Relaxed crystal structures

AgTaO(SeO3)2 (Cmcm), relaxed in r2SCAN+rVV10:
{"group": "Cmcm", "cell": {"a": 10.675, "b": 7.766, "c": 7.28}, "sites": [["Ag", "4a", 0, 0, 0], ["Ta", "4b", 0, 0.5, 0], ["Se", "8g", 0.2128, 0.2368, 0.25], ["O", "4c", 0, 0.5838, 0.25], ["O", "8g", 0.1469, 0.0425, 0.25], ["O", "16h", 0.1317, 0.3291, 0.0656]]}

Li3TaO4 (P2/c), relaxed in r2SCAN+rVV10:
{"group": "P2/c", "cell": {"a": 5.083, "b": 6.004, "c": 5.092, "beta": 108.7}, "sites": [["Ta", "2e", 0, 0.1557, 0.25], ["Li", "2e", 0, 0.6245, 0.25], ["Li", "2f", 0.5, 0.8672, 0.25], ["Li", "2f", 0.5, 0.4167, 0.25], ["O", "4g", 0.2255, 0.1086, 0.0002], ["O", "4g", 0.2436, 0.3643, 0.4823]]}

Y2GaTaO7 (Imma), relaxed in r2SCAN+rVV10:
{"group": "Imma", "cell": {"a": 7.272, "b": 7.107, "c": 10.174}, "sites": [["Ga", "4a", 0, 0, 0], ["Ta", "4c", 0.25, 0.25, 0.25], ["Y", "4b", 0, 0, 0.5], ["Y", "4d", 0.25, 0.25, 0.75], ["O", "4e", 0, 0.25, 0.6238], ["O", "4e", 0, 0.25, 0.9165], ["O", "4e", 0, 0.25, 0.3292], ["O", "16j", 0.2091, 0.0451, 0.1242]]}

Pb4Sn2Ta2O13 (Imm2), relaxed in r2SCAN+rVV10:
{"group": "Imm2", "cell": {"a": 7.507, "b": 7.445, "c": 10.635}, "sites": [["Sn", "4d", 0, 0.2504, 0], ["Ta", "4c", 0.2505, 0, 0.2507], ["Pb", "4d", 0, 0.2563, 0.5067], ["Pb", "4c", 0.2527, 0, 0.752], ["O", "2a", 0, 0, 0.6249], ["O", "2a", 0, 0, 0.9202], ["O", "2b", 0, 0.5, 0.0765], ["O", "2a", 0, 0, 0.306], ["O", "2b", 0, 0.5, 0.6821], ["O", "8e", 0.2056, 0.1948, 0.1236], ["O", "8e", 0.1958, 0.311, 0.871]]}

Pb4Hf2Ta2O13 (Imm2), relaxed in r2SCAN+rVV10:
{"group": "Imm2", "cell": {"a": 7.53, "b": 7.525, "c": 10.661}, "sites": [["Hf", "4d", 0, 0.2522, 0], ["Ta", "4c", 0.2501, 0, 0.2495], ["Pb", "4d", 0, 0.2564, 0.5102], ["Pb", "4c", 0.2473, 0, 0.7566], ["O", "2a", 0, 0, 0.6268], ["O", "2a", 0, 0, 0.9155], ["O", "2b", 0, 0.5, 0.0742], ["O", "2a", 0, 0, 0.3015], ["O", "2b", 0, 0.5, 0.6812], ["O", "8e", 0.2081, 0.1919, 0.1215], ["O", "8e", 0.1965, 0.3128, 0.8693]]}

LaZrTaO6 (P312), relaxed in PBE+D3:
{"group": "P312", "cell": {"a": 5.423, "c": 5.081}, "sites": [["La", "1a", 0, 0, 0], ["Zr", "1d", "1/3", "2/3", 0.5], ["Ta", "1f", "2/3", "1/3", 0.5], ["O", "6l", 0.3733, 0.0134, 0.2824]]}

GaTiTaO6 (P42nm), relaxed in PBE+D3:
{"group": "P4_2nm", "cell": {"a": 4.648, "c": 9.024}, "sites": [["Ti", "2a", 0, 0, 0.005], ["Ga", "2a", 0, 0, 0.3371], ["Ta", "2a", 0, 0, 0.6711], ["O", "4c", 0.3003, 0.3003, 0.0057], ["O", "4c", 0.305, 0.305, 0.3391], ["O", "4c", 0.3044, 0.3044, 0.6692]]}

GaZrTaO6 (P42nm), relaxed in PBE+D3:
{"group": "P4_2nm", "cell": {"a": 4.741, "c": 9.327}, "sites": [["Zr", "2a", 0, 0, 0], ["Ga", "2a", 0, 0, 0.331], ["Ta", "2a", 0, 0, 0.6658], ["O", "4c", 0.3114, 0.3114, -0.0024], ["O", "4c", 0.3015, 0.3015, 0.3218], ["O", "4c", 0.2991, 0.2991, 0.6702]]}

LaZrTaO6 (P312), relaxed in r2SCAN+rVV10:
{"group": "P312", "cell": {"a": 5.41, "c": 5.068}, "sites": [["La", "1a", 0, 0, 0], ["Zr", "1d", "1/3", "2/3", 0.5], ["Ta", "1f", "2/3", "1/3", 0.5], ["O", "6l", 0.3749, 0.0141, 0.2829]]}

AlSnTaO6 (P42nm), relaxed in r2SCAN+rVV10:
{"group": "P4_2nm", "cell": {"a": 4.62, "c": 9.094}, "sites": [["Sn", "2a", 0, 0, 0], ["Al", "2a", 0, 0, 0.3317], ["Ta", "2a", 0, 0, 0.6664], ["O", "4c", 0.3125, 0.3125, -0.0059], ["O", "4c", 0.2937, 0.2937, 0.3256], ["O", "4c", 0.3043, 0.3043, 0.6754]]}
